Relaxed crystal structures

AuAl2 (Fm-3m), relaxed in LDA:
{"group": "Fm-3m", "cell": {"a": 5.956}, "sites": [["Au", "4a", 0, 0, 0], ["Al", "8c", 0.25, 0.25, 0.25]]}
